Relaxed surfaces of BiScO4 (P-1)

Miller indices refer to the conventional cell with roughly a = 4.9 Å, b = 5.8 Å, c = 8.2 Å, alpha = 77.9°, beta = 91.3°, gamma = 89.5°. A slab's termination, or an adsorbate's site, needn't be the most stable one. Unless it was free, the lattice is the bulk crystal's, which may come from another functional.

A (203) slab (18 Bi, 72 O and 18 Sc atoms), relaxed in r2SCAN+rVV10:
108
Lattice="5.8102 0 0 -2.3687 21.929 0 0 0 24.608" pbc="T T F"
O 2.962 4.084 7.104
O 0.862 11.275 7.192
O 0.4 18.624 7.258
O -0.537 11.103 7.632
O 4.292 3.79 7.659
Bi 1.295 13.547 7.728
O 1.813 18.462 7.655
Bi 1.682 6.005 7.812
Bi -0.036 20.883 7.812
O 1.326 1.012 8.035
O 2.246 8.095 8.023
O -0.717 15.314 8.017
O 4.156 0.745 8.133
Sc 2.895 2.291 8.1
O -0.593 8.12 8.145
Sc 0.789 9.528 8.209
O 2.062 15.584 8.235
Sc 0.502 16.9 8.293
O 3.198 13.191 8.904
O -1.923 20.559 9.011
O 3.339 5.979 9.183
Bi 5.689 0.633 9.518
O 0.507 5.612 9.492
Bi 3.769 8.02 9.54
O 0.324 13.1 9.466
Bi 3.655 15.2 9.51
O 0.966 20.385 9.526
Sc -1.213 11.719 9.563
Sc 2.541 19.015 9.604
Sc 4.663 4.415 9.67
O 3.189 10.111 9.733
O -1.728 17.403 9.732
O 3.063 3.038 9.92
O 0.158 2.739 9.973
O 0.315 10.245 10.006
O 1.103 17.535 10.077
O 1.606 0.609 10.893
O 2.089 7.947 10.955
O -0.62 15.27 11.017
O 4.52 0.477 11.219
O -0.834 7.771 11.201
O 2.356 14.968 11.163
Bi 1.726 2.667 11.441
Sc 0.729 6.369 11.412
Bi 1.764 9.993 11.421
Sc 0.738 13.655 11.39
Sc 0.596 21.008 11.439
O -0.903 12.345 11.549
Bi -0.374 17.321 11.457
O 4.935 4.968 11.618
O 2.217 19.6 11.572
O 2.077 12.062 11.769
O -0.706 19.392 11.824
O 1.972 4.755 11.913
O 3.467 9.955 12.695
O 3.362 2.649 12.839
O 3.776 17.248 12.784
O 0.504 9.742 12.99
O 0.853 17.04 13.036
O 0.532 2.366 13.059
Sc 4.701 1.056 13.218
Bi 3.674 4.718 13.187
Sc 4.709 8.342 13.196
Bi 3.713 12.044 13.167
Sc 2.474 15.632 13.169
Bi 3.444 19.319 13.151
O 0.463 6.939 13.407
O 0.919 14.234 13.389
O 0.714 21.672 13.445
O -2.12 21.37 13.591
O 3.35 6.764 13.653
O 3.833 14.102 13.715
O 1.967 19.104 14.531
O 5.124 4.466 14.603
O -0.529 11.972 14.636
O 2.376 11.673 14.688
O 2.25 4.599 14.875
Sc 0.776 10.296 14.938
O -1.012 19.237 14.876
Sc 0.842 2.992 15.045
Sc 0.53 17.625 15.004
O 5.115 1.611 15.142
Bi 1.67 6.691 15.068
O -0.878 9.099 15.116
Bi -0.25 14.078 15.09
O 2.104 16.255 15.082
Bi -0.585 21.44 15.098
O 2.1 8.732 15.425
O -0.817 16.081 15.597
O 2.241 1.52 15.704
Sc 2.568 19.74 16.315
Sc 4.65 5.183 16.399
O 1.008 21.056 16.373
O 0.222 6.591 16.464
Sc 2.544 12.42 16.508
O 1.283 13.966 16.475
O 3.193 6.616 16.585
O 4.113 13.699 16.573
O -2.023 21.326 16.591
Bi 3.756 8.706 16.796
Bi 3.107 15.757 16.796
Bi 4.144 1.164 16.88
O 1.147 10.921 16.949
O 0.165 3.608 16.976
O 1.257 18.178 16.953
O 4.577 3.436 17.416
O 2.67 18.016 17.35
O 2.477 10.627 17.504

A (110) slab (9 Bi, 36 O and 9 Sc atoms), relaxed in r2SCAN+rVV10:
54
Lattice="7.5329 0 0 1.4924 8.0934 0 0 0 27.9393" pbc="T T F"
O 7.066 6.78 6.815
O 6.762 6.644 8.024
O 2.131 4.221 9.172
Bi 4.047 5.318 9.151
O 2.57 6.829 9.231
O 6.539 4.52 9.633
Sc 8.288 5.663 9.567
Bi 4.408 0.317 10.172
O 2.481 1.313 10.312
O 7.884 7.555 10.272
Sc 0.719 0.304 10.4
O 4.118 3.944 10.815
O 7.765 2.268 10.874
Sc 2.162 3.19 10.965
O 4.998 6.707 10.984
Bi 6.076 3.34 11.241
O 1.157 5.05 11.494
O 5.073 1.555 11.86
O 2.356 7.796 12.312
O 6.196 4.452 12.9
O 2.269 2.614 13.037
Sc 5.129 6.252 13.011
Bi 1.284 6.177 13.192
O 7.033 7.158 13.216
O 3.273 5.328 13.367
O 3.22 0.034 13.895
Bi 1.353 0.941 13.97
Sc 5.119 0.941 13.97
O 7.018 1.847 14.044
O 0.924 4.646 14.572
O 4.697 2.817 14.723
Bi 2.914 3.798 14.747
Sc 6.602 3.723 14.928
O 1.928 7.36 14.903
O 5.534 5.522 15.039
O 1.841 2.179 15.627
O 5.165 0.326 16.08
O 3.04 4.925 16.446
Bi 5.655 6.634 16.699
O 6.732 3.268 16.955
Sc 2.035 6.785 16.975
O 7.612 6.03 17.124
O 3.966 7.706 17.065
Sc 1.986 1.578 17.54
O 0.225 0.568 17.627
O 3.847 2.419 17.668
Bi 5.83 1.564 17.767
O 5.191 5.454 18.306
Sc 3.443 4.311 18.372
O 1.628 3.146 18.709
Bi 7.684 4.657 18.788
O 2.066 5.754 18.767
O 4.969 3.331 19.915
O 4.665 3.194 21.124

A (101) slab (18 Bi, 72 O and 18 Sc atoms), relaxed in r2SCAN+rVV10:
108
Lattice="5.8102 0 0 -2.3184 18.9594 0 0 0 27.2653" pbc="T T F"
O 3.508 4.39 6.769
O 3.34 14.265 7.345
Bi 3.374 16.262 7.422
O 4.513 4.731 7.576
O 0.306 14.087 7.769
Sc -1.243 12.975 8.215
Sc 2.945 3.214 8.409
O -0.789 7.126 8.371
O 1.448 1.916 8.583
O 3.052 11.483 8.578
O 4.339 1.92 8.679
Bi 4.077 9.598 8.743
O -0.059 11.214 8.687
O -0.817 16.554 8.742
Bi -0.071 18.652 8.767
O 0.456 6.964 8.976
O 2.056 16.52 9.015
Sc 0.564 15.103 9.441
Sc 4.835 5.522 9.665
O 3.172 4.4 9.985
O 2.132 9.4 10.012
Bi 1.53 11.454 10.046
O -0.989 13.783 10.029
O -1.898 18.809 10.002
Bi -0.014 1.899 10.108
O 0.371 4.088 10.085
O 1.883 13.56 10.187
O -0.758 9.241 10.521
O 1.018 18.758 10.49
Sc 0.847 8.021 10.941
Sc 2.525 17.361 10.886
O -0.747 6.567 11.355
O 0.927 16.033 11.355
O 1.702 2.198 11.455
O 2.11 6.438 11.519
O 3.293 11.63 11.469
Bi 1.855 4.299 11.61
Bi 3.491 13.744 11.579
O 3.774 15.868 11.598
O 4.592 2.102 11.765
O 0.414 11.537 11.79
Sc -1.179 10.247 12.231
Sc 2.998 0.71 12.267
O 2.226 18.33 12.74
O 3.285 8.723 12.848
O 0.411 8.825 12.772
O -0.729 18.199 12.85
O 3.468 4.552 12.948
Bi 3.771 6.66 12.935
Bi -0.345 16.098 12.933
O -0.706 13.985 12.986
O 0.551 4.361 13.177
O 2.235 13.78 13.215
Sc 4.83 3.013 13.649
Sc 0.659 12.523 13.616
O 3.254 1.756 14.05
O -0.872 11.174 14.089
O 0.384 1.551 14.279
Bi 1.719 8.875 14.331
O 2.021 10.984 14.317
Bi 3.516 18.397 14.332
O 2.204 6.813 14.418
O -1.91 16.296 14.416
O -0.732 6.71 14.493
O 0.945 16.166 14.525
Sc 0.858 5.288 15.034
Sc 2.491 14.826 14.999
O 5.075 3.999 15.475
O 0.897 13.434 15.5
Bi 1.998 1.791 15.686
O 3.379 9.097 15.747
Bi 3.634 11.237 15.655
O -0.603 18.627 15.667
O 2.196 3.906 15.797
O 3.787 13.337 15.81
O 0.426 8.969 15.911
O 2.243 18.462 15.91
Sc 4.642 7.515 16.324
Sc 0.646 17.134 16.379
O 0.436 6.295 16.744
O 2.152 15.738 16.776
O 3.607 1.976 17.078
O 0.668 1.753 17.237
Bi 3.959 4.082 17.219
O -0.692 11.448 17.181
Bi -0.307 13.637 17.157
O 3.357 6.135 17.253
O 2.317 11.136 17.28
O -0.741 15.686 17.264
Sc 0.654 10.014 17.6
Sc 4.925 0.433 17.824
O -0.777 8.572 18.29
O 1.114 17.975 18.25
Bi 1.412 5.937 18.522
Bi 3.242 15.843 18.498
O -1.822 17.941 18.524
O -0.263 4.322 18.578
O 1.15 13.616 18.586
O 2.437 4.053 18.688
O 4.041 13.62 18.683
O 0.468 8.41 18.895
Sc 2.544 12.322 18.856
Sc 0.922 2.561 19.05
O 5.183 1.449 19.496
O 0.976 10.805 19.689
Bi -0.204 18.233 19.843
O 2.149 1.271 19.92
O 1.981 11.146 20.496

A (100) slab (18 Bi, 72 O and 18 Sc atoms), relaxed in r2SCAN+rVV10:
108
Lattice="5.8102 0 0 -2.2179 16.0629 0 0 0 29.4683" pbc="T T F"
Bi 2.075 3.012 7.389
Bi 1.614 13.596 7.398
Bi 1.483 7.577 7.537
O 2.726 1.019 8.089
O 1.064 11.609 8.143
O 3.538 7.945 8.237
O 1.502 5.779 8.403
O 3.305 13.628 8.418
O 0.486 2.814 8.531
O 4.197 6.649 8.513
O -0.361 11.629 8.516
O 4.117 0.932 8.56
O 3.41 3.722 8.747
O 0.399 14.342 8.837
O 0.611 8.723 9.011
Sc 4.831 2.661 9.783
Sc 2.85 5.329 9.844
Sc -1.132 13.314 9.77
Sc 0.781 10.585 9.949
Sc 0.599 16.04 9.936
Sc -1.053 7.97 10.011
O 4.52 4.459 10.886
O -0.878 9.812 10.884
O -0.962 15.078 10.897
O 3.246 1.733 10.961
O 3.177 7.053 11.003
O 0.39 12.356 11
O 3.275 12.294 11.076
O 0.306 1.66 11.183
O 1.558 4.336 11.167
O 1.991 15.08 11.199
O 0.286 7.011 11.257
O 2.112 9.7 11.263
Bi 1.97 2.588 12.278
Bi -0.063 5.202 12.317
Bi 3.743 10.657 12.323
Bi 1.7 13.254 12.266
Bi 3.603 15.956 12.29
Bi 1.893 7.891 12.368
O 3.382 14.103 13.325
O 1.635 0.779 13.36
O 0.354 3.449 13.425
O 1.596 6.08 13.416
O 3.491 8.845 13.406
O 2.148 11.535 13.449
O 3.283 3.458 13.601
O -0.72 11.473 13.617
O 0.454 14.144 13.624
O 4.542 0.72 13.69
O 4.499 6.119 13.653
O 0.578 8.771 13.696
Sc 4.806 2.511 14.731
Sc 2.951 5.186 14.737
Sc -1.098 13.22 14.702
Sc 0.728 15.898 14.711
Sc -0.999 7.861 14.757
Sc 0.828 10.54 14.766
O 3.258 1.578 15.815
O 3.215 6.977 15.779
O -0.724 9.616 15.844
O -0.848 14.989 15.773
O 4.475 4.239 15.868
O 0.449 12.286 15.851
O 1.593 4.248 16.044
O 3.391 12.225 16.019
O 0.351 1.617 16.053
O 0.313 6.918 16.108
O 2.158 9.657 16.143
O 2.049 14.915 16.062
Bi 1.797 13.103 17.145
Bi -2.164 15.869 17.1
Bi 2.011 2.495 17.151
Bi -0.023 5.108 17.191
Bi 1.937 7.803 17.178
Bi 3.84 10.506 17.202
O 1.661 0.686 18.212
O 3.427 14.06 18.205
O 0.389 3.361 18.301
O 1.641 6.037 18.285
O 3.548 8.68 18.27
O 2.264 11.466 18.392
O 4.581 0.643 18.465
O 4.511 5.963 18.507
O -0.661 11.404 18.468
O 3.237 3.238 18.582
O 0.691 8.681 18.572
O 0.608 13.947 18.584
Sc -0.87 7.72 19.533
Sc -1.051 13.175 19.519
Sc 0.782 15.79 19.458
Sc 4.907 2.368 19.625
Sc 2.927 5.035 19.686
Sc 0.861 10.445 19.699
O -0.882 15.037 20.457
O -0.67 9.418 20.631
O 4.348 3.975 20.721
O 1.461 4.882 20.937
O 3.64 6.765 20.909
O 3.56 1.048 20.956
O 0.09 12.131 20.953
O 0.445 1.918 21.065
O 2.235 10.132 21.05
O 2.001 15.814 21.231
O -1.335 12.151 21.326
O -0.779 6.678 21.38
Bi 0.464 0.119 21.932
Bi -0.128 4.685 22.079
Bi 3.925 10.164 22.07

A (001) slab (6 Bi, 24 O and 6 Sc atoms), relaxed in r2SCAN+rVV10:
36
Lattice="4.8549 0 0 0.0602 5.8099 0 0 0 30.1686" pbc="T T F"
O 3.347 1.26 7.55
O 3.884 4.103 7.51
Sc 2.528 2.885 8.384
Bi 4.638 5.726 8.408
O 1.405 4.601 9.113
O 0.859 1.649 9.178
O 3.286 3.079 10.231
O 3.71 0.139 10.29
Sc 2.257 4.735 11.044
Bi 4.723 1.825 11.064
O 1.228 0.539 11.93
O 0.878 3.446 11.966
O 3.618 2.04 12.868
O 3.304 4.958 12.859
Sc 2.219 0.748 13.746
Bi 4.626 3.722 13.78
O 0.908 2.119 14.68
O 1.077 5.034 14.654
O 3.28 0.36 15.515
O 3.449 3.275 15.489
Bi 4.586 1.672 16.388
Sc 2.138 4.646 16.422
O 1.053 0.436 17.31
O 0.739 3.354 17.3
O 3.479 1.948 18.202
O 3.129 4.855 18.239
Sc 2.1 0.659 19.125
Bi 4.489 3.569 19.105
O 1.071 2.315 19.938
O 0.647 5.255 19.878
O 3.498 3.745 20.991
O 2.952 0.793 21.055
Sc 1.829 2.509 21.785
Bi 4.634 5.478 21.76
O 1.01 4.134 22.619
O 0.473 1.291 22.658

A (203) slab (27 Bi, 108 O and 27 Sc atoms), relaxed in r2SCAN+rVV10 with the first 54 atoms held:
162
Lattice="5.8102 0 0 -2.3687 21.929 0 0 0 29.9407" pbc="T T F"
O 3.44 2.657 12.832
O 3.347 9.941 12.783
O 3.855 17.247 12.878
O 0.543 2.42 13.002
O 0.418 9.779 12.993
O 0.966 17.108 12.979
Sc 4.777 1.047 13.193
Bi 3.765 4.725 13.208
Sc 4.672 8.367 13.19
Bi 3.592 12.011 13.193
Sc 2.512 15.656 13.196
Bi 3.419 19.297 13.177
O 0.409 6.915 13.407
O 0.957 14.244 13.393
O 0.831 21.602 13.384
O 3.33 6.775 13.508
O 3.838 14.081 13.603
O -2.066 21.365 13.554
O -0.624 11.969 14.609
O -0.717 19.253 14.56
O 2.159 4.63 14.655
O 5.08 4.49 14.756
O 2.289 11.732 14.779
O 2.164 19.09 14.77
Sc 0.817 3.038 14.974
Bi 1.724 6.68 14.955
Sc 0.712 10.358 14.97
Bi -0.299 14.037 14.986
Sc 0.608 17.678 14.967
Bi -0.472 21.323 14.97
O 5.072 1.626 15.171
O -0.864 8.985 15.162
O 2.155 16.226 15.184
O 2.049 8.748 15.331
O -0.734 16.087 15.286
O 2.142 1.464 15.38
O 3.397 6.635 16.338
O 3.905 13.941 16.433
O 1.122 21.28 16.387
O 0.468 6.473 16.548
O 1.016 13.802 16.534
O -1.775 21.044 16.557
Sc 4.723 5.061 16.745
Bi 3.643 8.705 16.748
Bi 3.47 15.992 16.732
Sc 2.458 19.67 16.748
Bi 3.816 1.419 16.763
Sc 2.563 12.35 16.751
O 1.007 10.938 16.948
O 0.882 18.296 16.939
O 0.459 3.609 16.962
O 3.38 3.469 17.063
O 3.795 18.059 17.109
O 3.888 10.775 17.158
O 3.013 4.109 7.093
O 0.816 11.297 7.192
O 0.462 18.636 7.246
O 4.345 3.82 7.644
O -0.578 11.125 7.645
O 1.868 18.454 7.66
Bi 1.709 6.015 7.811
Bi 1.261 13.562 7.757
Bi -0.004 20.888 7.798
O 1.386 1.023 8.029
O 4.219 0.758 8.099
Sc 2.956 2.299 8.059
O -0.641 8.141 8.117
O 2.217 8.111 8.059
O -0.706 15.315 8.052
Sc 0.743 9.537 8.184
O 2.073 15.588 8.234
Sc 0.526 16.906 8.278
O 3.175 13.203 8.934
O -1.882 20.575 9.006
O 3.356 5.993 9.191
Bi 5.734 0.659 9.506
O 0.519 5.641 9.483
O 0.296 13.102 9.497
Bi 3.647 15.211 9.537
O 1.022 20.399 9.501
Bi 3.764 8.037 9.555
Sc -1.251 11.732 9.599
Sc 2.579 19.02 9.615
Sc 4.694 4.423 9.666
O -1.744 17.398 9.749
O 3.174 10.118 9.786
O 0.219 2.763 9.946
O 3.137 3.014 9.888
O 0.278 10.234 9.991
O 1.101 17.556 10.053
O 1.644 0.635 10.896
O 2.084 7.952 10.979
O -0.626 15.299 11.051
O 4.558 0.461 11.197
O -0.822 7.78 11.201
O 2.34 14.98 11.185
Bi 1.799 2.7 11.418
Sc 0.769 6.355 11.408
Bi 1.697 9.977 11.426
Sc 0.691 13.665 11.41
Sc 0.596 21 11.398
Bi -0.354 17.358 11.458
O 5.016 4.944 11.63
O -0.966 12.322 11.585
O 2.169 19.55 11.609
O -0.795 19.408 11.707
O 2.083 4.77 11.831
O 2 12.044 11.774
O -0.658 15.946 18.109
O 2.22 1.308 18.234
O -0.575 8.673 18.167
O 5.066 1.166 18.332
O 2.219 15.773 18.311
O 2.391 8.394 18.355
Bi 1.778 3.359 18.482
Sc 0.734 7.051 18.531
Bi -0.272 10.739 18.515
Sc 0.656 14.362 18.533
Bi -0.374 18.017 18.522
Sc -1.539 21.646 18.543
O 2.247 12.936 18.74
O 2.677 20.255 18.744
O 4.895 5.737 18.756
O 2.051 5.417 18.889
O -0.659 12.764 18.962
O -0.219 20.081 19.044
O 0.324 3.16 19.887
O 1.147 10.482 19.95
O 1.206 17.953 19.994
O -1.713 17.702 20.053
O 3.169 3.319 20.192
O 4.061 10.598 20.155
Sc 4.657 1.696 20.326
Sc 2.676 8.985 20.341
Sc 2.541 16.293 20.275
O 0.403 0.318 20.44
Bi 3.588 5.506 20.404
O 1.129 7.615 20.444
Bi 3.471 12.68 20.385
Bi 1.501 20.058 20.435
O 0.906 15.076 20.458
O 3.879 14.724 20.749
O 3.307 0.142 20.935
O 4.06 7.513 21.007
Sc 0.899 3.811 21.663
O 5.162 5.129 21.707
Sc 0.682 11.179 21.757
O 2.066 12.576 21.824
O 3.016 19.958 21.842
O 2.131 5.402 21.889
O -0.792 12.605 21.881
Sc -1.531 18.418 21.881
O 0.039 19.693 21.912
Bi -0.284 14.702 22.13
Bi -0.94 21.758 22.143
Bi 0.164 7.154 22.184
O 5.368 2.262 22.281
O 2.003 9.592 22.296
O 2.89 16.897 22.297
O 0.963 2.081 22.694
O 0.609 9.42 22.749
O -1.588 16.607 22.848
